Relaxed crystal structures

PdTe2Cl6 (P-1), relaxed in optB86b-vdW:
{"group": "P-1", "cell": {"a": 4.987, "b": 6.297, "c": 8.65, "alpha": 104.93, "beta": 94.07, "gamma": 98.61}, "sites": [["Pd", "1a", 0, 0, 0], ["Te", "2i", 0.3745, 0.2749, 0.2083], ["Cl", "2i", 0.1065, 0.5673, 0.2322], ["Cl", "2i", 0.2832, 0.2052, 0.4555], ["Cl", "2i", 0.314, 0.0845, 0.8284]]}

PdCl2 (Pnnm), relaxed in optB86b-vdW:
{"group": "Pnnm", "cell": {"a": 3.68, "b": 10.929, "c": 3.396}, "sites": [["Pd", "2b", 0, 0, 0.5], ["Cl", "4g", 0.1493, 0.1358, 0]]}

PdCl2 (C2/m), relaxed in optB86b-vdW:
{"group": "C2/m", "cell": {"a": 11.349, "b": 3.396, "c": 3.641, "beta": 100.41}, "sites": [["Pd", "2a", 0, 0, 0], ["Cl", "4i", 0.1365, 0.5, 0.1932]]}

PdCl2 (P21/c), relaxed in optB86b-vdW:
{"group": "P2_1/c", "cell": {"a": 5.497, "b": 3.885, "c": 6.469, "beta": 107.32}, "sites": [["Pd", "2a", 0, 0, 0], ["Cl", "4e", 0.2578, 0.2495, 0.3157]]}

K2PdTe2 (Immm), relaxed in optB86b-vdW:
{"group": "Immm", "cell": {"a": 10.178, "b": 7.832, "c": 4.011}, "sites": [["Pd", "2a", 0, 0, 0], ["Te", "4h", 0, 0.2249, 0.5], ["K", "4f", 0.2033, 0.5, 0]]}

Pd2TeCl2 (Imm2), relaxed in optB86b-vdW:
{"group": "Imm2", "cell": {"a": 3.611, "b": 15.819, "c": 3.933}, "sites": [["Te", "2a", 0, 0, 0.5], ["Pd", "4d", 0.5, 0.089, 0.18], ["Cl", "4d", 0, 0.1762, -0.0564]]}

PdCl2 (C2/m), relaxed in optB86b-vdW:
{"group": "C2/m", "cell": {"a": 6.862, "b": 3.386, "c": 6.439, "beta": 111.14}, "sites": [["Pd", "2a", 0, 0, 0], ["Cl", "4i", 0.5816, 0, 0.2645]]}

PdCl (Cmcm), relaxed in optB86b-vdW:
{"group": "Cmcm", "cell": {"a": 2.958, "b": 10.219, "c": 5.506}, "sites": [["Pd", "4a", 0, 0, 0], ["Cl", "4c", 0, 0.1784, 0.25]]}

PdCl2 (C2/c), relaxed in optB86b-vdW:
{"group": "C2/c", "cell": {"a": 12.083, "b": 3.709, "c": 6.379, "beta": 102.44}, "sites": [["Pd", "4a", 0, 0, 0], ["Cl", "8f", 0.133, 0.1664, 0.3043]]}
